Relaxed point defects in CeHf7O16 (P1)

Each is one defect in a periodic cell, named by the atoms that it adds and removes. Nearby atoms may have rearranged, and its site needn't be the most stable one. Unless it was free, the lattice is the bulk crystal's, which may come from another functional.

Nb in place of one Hf atom (Ce4Hf27NbO64, atomic moments summing to 1 μB), loosely relaxed in r2SCAN:
96
Lattice="7.2225 7.255 -0.0043 0.0697 0.0624 -10.5701 -10.703 3.6742 -5.2819" pbc="T T T"
O -5.089 7.277 -14.819
O -8.584 3.643 -14.689
O -6.894 5.496 -14.497
O -3.276 9.02 -14.5
Nb -8.693 5.551 -13.486
Hf -5.161 9.104 -13.494
Hf -1.672 9.301 -13.181
Hf -5.244 5.589 -13.13
O -5.746 3.604 -12.575
O -2.066 7.256 -12.488
O -9.025 3.989 -12.184
O -5.227 7.471 -12.186
O 1.942 7.461 -12.199
O -1.839 3.936 -12.117
O -7.133 5.592 -11.971
O 0.067 5.575 -11.975
O -3.551 2.043 -11.88
O -3.485 9.317 -11.882
O -0.485 1.958 -11.464
O -0.46 9.254 -11.478
O -4.088 5.427 -11.347
O 3.086 5.418 -11.348
Hf 0.081 3.816 -10.855
Hf -3.504 7.433 -10.859
Hf 3.671 7.42 -10.866
Hf -7.065 3.826 -10.836
Ce 0.114 7.347 -10.601
Ce -7.032 7.352 -10.56
Hf -10.603 3.695 -10.518
Hf -3.398 3.682 -10.518
O -5.393 3.099 -9.95
O 1.766 3.029 -9.943
O -1.914 6.657 -9.88
O 5.268 6.669 -9.873
O -8.742 3.665 -9.571
O -1.545 3.619 -9.526
O -4.999 7.224 -9.38
O 2.164 7.223 -9.391
O -3.307 1.8 -9.273
O -3.26 9.064 -9.273
O 0.273 5.345 -9.22
O -6.915 5.369 -9.203
O 0.046 1.439 -8.694
O -3.61 4.843 -8.703
O 3.553 4.844 -8.716
O 0.046 8.701 -8.735
Hf -5.168 1.871 -8.215
Hf -8.809 5.45 -8.218
Hf -1.622 5.433 -8.211
Hf -5.123 9.124 -8.205
Hf -1.731 1.921 -7.866
Hf -5.317 5.646 -7.872
Hf 1.867 5.683 -7.904
Hf -1.688 9.169 -7.874
O 1.458 3.495 -7.267
O -2.144 7.181 -7.292
O 5.014 7.178 -7.298
O -5.708 3.586 -7.201
O -8.876 3.798 -6.937
O -1.703 3.795 -6.907
O 1.726 7.538 -6.85
O -5.453 7.537 -6.837
O -3.573 1.908 -6.687
O -3.532 9.166 -6.686
O -7.139 5.633 -6.568
O 0.069 5.593 -6.599
O 3.076 5.542 -6.194
O -4.072 5.567 -6.188
O -0.574 1.757 -6.055
O -0.499 9.017 -6.071
Hf -7.158 3.738 -5.604
Hf -3.497 7.412 -5.556
Hf 3.668 7.397 -5.564
Hf -0.007 3.745 -5.54
Ce -10.693 3.68 -5.311
Ce -3.532 3.676 -5.307
Hf -6.997 7.296 -5.249
Hf 0.178 7.264 -5.246
O -1.814 6.686 -4.668
O 5.347 6.674 -4.666
O -5.568 3.045 -4.573
O 1.614 3.007 -4.613
O 2.022 7.233 -4.256
O -1.485 3.562 -4.099
O 0.265 5.397 -3.983
O -3.393 1.703 -3.93
O -0.096 1.186 -3.417
O -3.597 5.029 -3.432
O 3.577 5.021 -3.433
O -0.038 8.448 -3.43
Hf -1.594 5.468 -2.924
Hf 1.949 9.043 -2.925
Hf -1.8 1.977 -2.584
Hf 1.844 5.52 -2.586
O 1.369 3.52 -2.002
O 5.033 7.177 -1.917

Nb in place of one Hf atom (Ce4Hf27NbO64, charge +1), loosely relaxed in HSE06:
96
Lattice="7.2225 7.255 -0.0043 0.0697 0.0624 -10.5701 -10.703 3.6742 -5.2819" pbc="T T T"
Hf -6.936 7.329 -15.796
O -5.084 7.309 -14.814
O -8.606 3.633 -14.697
O -6.851 5.471 -14.537
O -3.272 9.036 -14.502
Hf -8.703 5.527 -13.493
Hf -5.158 9.099 -13.503
Hf -1.665 9.289 -13.17
Hf -5.262 5.583 -13.146
O -5.744 3.597 -12.581
O -2.062 7.255 -12.491
O 1.94 7.434 -12.231
O -5.254 7.467 -12.186
O -8.995 3.917 -12.13
O -1.819 3.907 -12.134
O -3.547 2.025 -11.881
O -7.104 5.59 -11.944
O 0.065 5.571 -11.944
O -3.519 9.309 -11.885
O -0.403 9.192 -11.481
O -4.051 5.43 -11.372
O 3.132 5.406 -11.367
Hf -3.517 7.422 -10.872
Hf 3.663 7.405 -10.878
Hf -7.074 3.809 -10.849
Hf 0.085 3.795 -10.837
Ce -7.058 7.325 -10.573
Ce 0.115 7.327 -10.594
Hf -10.541 3.697 -10.539
Hf -3.403 3.676 -10.524
O -5.393 3.113 -9.95
O 1.777 3.102 -9.931
O -1.896 6.722 -9.868
O 5.287 6.705 -9.869
O -8.723 3.635 -9.536
O -1.555 3.624 -9.527
O -5.044 7.234 -9.423
O 2.128 7.225 -9.449
O -3.328 9.111 -9.264
O -3.335 1.813 -9.235
O -6.924 5.379 -9.213
O 0.245 5.374 -9.216
O 0.033 8.678 -8.753
O -0.007 1.408 -8.733
O -3.609 4.879 -8.729
O 3.562 4.869 -8.708
Hf -5.203 1.86 -8.233
Hf -8.806 5.438 -8.205
Hf -1.639 5.447 -8.209
Hf -5.148 9.095 -8.182
Hf -1.728 1.924 -7.876
Hf -5.318 5.626 -7.877
Hf 1.846 5.631 -7.896
Hf -1.701 9.177 -7.874
O -2.177 7.198 -7.293
O 4.938 7.183 -7.286
O -5.694 3.582 -7.207
O 1.49 3.597 -7.191
O -8.892 3.798 -6.906
O -1.731 3.791 -6.905
O -5.413 7.51 -6.854
O 1.764 7.506 -6.882
O -3.535 9.184 -6.66
O -3.574 1.872 -6.609
O -7.142 5.628 -6.589
O 0.026 5.626 -6.598
O -4.058 5.534 -6.175
O 3.125 5.595 -6.151
O -0.52 1.76 -6.099
O -0.475 9.022 -6.102
Hf -7.149 3.757 -5.581
Hf 0.022 3.754 -5.584
Hf -3.499 7.406 -5.557
Nb 3.68 7.414 -5.573
Ce -10.69 3.672 -5.287
Ce -3.521 3.689 -5.276
Hf 0.165 7.275 -5.261
O -1.81 6.704 -4.66
O 5.263 6.747 -4.714
O -5.523 3.044 -4.59
O 1.639 3.03 -4.586
O 2.069 7.261 -4.336
O -1.502 3.571 -4.129
O 0.276 5.417 -3.973
O -3.381 1.692 -3.949
O -0.089 1.195 -3.454
O -3.597 5.022 -3.451
O 3.565 4.991 -3.458
O -0.015 8.458 -3.452
Hf -1.592 5.456 -2.926
Hf 1.944 9.045 -2.927
Hf -1.783 1.964 -2.584
Hf 1.84 5.465 -2.559
O 1.356 3.51 -1.995
O 5.034 7.168 -1.944
O -0.53 1.857 -0.895

Nb in place of one Hf atom (Ce4Hf27NbO64, atomic moments summing to 1 μB), loosely relaxed in HSE06:
96
Lattice="7.2225 7.255 -0.0043 0.0697 0.0624 -10.5701 -10.703 3.6742 -5.2819" pbc="T T T"
Hf -6.932 7.327 -15.797
O -5.083 7.312 -14.831
O -8.602 3.637 -14.696
O -6.84 5.468 -14.563
O -3.269 9.033 -14.501
Hf -8.689 5.524 -13.491
Hf -5.151 9.09 -13.499
Hf -5.262 5.567 -13.153
Hf -1.665 9.287 -13.167
O -5.704 3.577 -12.577
O -2.039 7.255 -12.485
O -5.199 7.442 -12.226
O 1.943 7.433 -12.234
O -9.018 3.911 -12.13
O -1.815 3.905 -12.136
O -7.105 5.533 -12.005
O -3.535 2.014 -11.87
O 0.062 5.567 -11.935
O -3.517 9.301 -11.876
O -0.398 9.199 -11.488
O -4.049 5.417 -11.365
O 3.113 5.409 -11.329
Hf -7.073 3.817 -10.852
Hf -3.528 7.411 -10.866
Hf 3.666 7.401 -10.87
Hf 0.09 3.795 -10.833
Ce 0.103 7.329 -10.603
Hf -10.548 3.696 -10.539
Hf -3.404 3.668 -10.526
O -5.39 3.102 -9.959
O 1.78 3.1 -9.928
O -1.898 6.715 -9.87
O 5.291 6.692 -9.876
O -8.727 3.633 -9.544
O -1.551 3.618 -9.528
O -4.982 7.218 -9.373
O 2.119 7.226 -9.45
O -3.324 9.128 -9.264
O -3.334 1.804 -9.236
O -6.918 5.335 -9.198
O 0.236 5.377 -9.219
O 0.021 8.691 -8.771
O -0.005 1.404 -8.735
O -3.607 4.854 -8.725
O 3.565 4.861 -8.691
Hf -5.209 1.867 -8.235
Hf -8.804 5.438 -8.223
Hf -1.646 5.444 -8.208
Hf -5.148 9.09 -8.18
Hf -1.727 1.921 -7.877
Hf -5.317 5.637 -7.89
Hf 1.837 5.647 -7.899
Hf -1.706 9.186 -7.881
O -2.176 7.2 -7.3
O 4.972 7.188 -7.308
O -5.696 3.579 -7.203
O 1.474 3.597 -7.204
O -8.897 3.802 -6.907
O -1.739 3.791 -6.909
O 1.697 7.543 -6.909
O -5.423 7.517 -6.839
O -3.532 9.18 -6.655
O -3.576 1.872 -6.614
O -7.139 5.634 -6.594
O 0.022 5.629 -6.6
O -4.053 5.532 -6.182
O 3.098 5.673 -6.196
O -0.54 1.758 -6.099
O -0.495 9.034 -6.099
Hf 0.024 3.742 -5.588
Hf -7.146 3.766 -5.587
Hf -3.499 7.401 -5.558
Nb 3.683 7.403 -5.59
Ce -10.688 3.675 -5.287
Ce -3.515 3.687 -5.276
Ce 3.648 3.666 -5.319
Hf 0.165 7.287 -5.273
O -1.809 6.705 -4.661
O 5.267 6.751 -4.719
O 1.558 2.972 -4.573
O -5.521 3.058 -4.591
O 2.061 7.306 -4.361
O -1.493 3.577 -4.128
O 0.289 5.433 -3.967
O -3.377 1.716 -3.932
O -3.586 5.026 -3.457
O -0.018 8.469 -3.457
O -0.104 1.163 -3.437
O 3.579 5.059 -3.401
Hf -1.581 5.457 -2.929
Hf 1.951 9.039 -2.935
Hf -1.781 1.959 -2.581
Hf 1.85 5.458 -2.546
O 1.367 3.511 -1.983
O 5.048 7.17 -1.924
O -0.525 1.859 -0.887
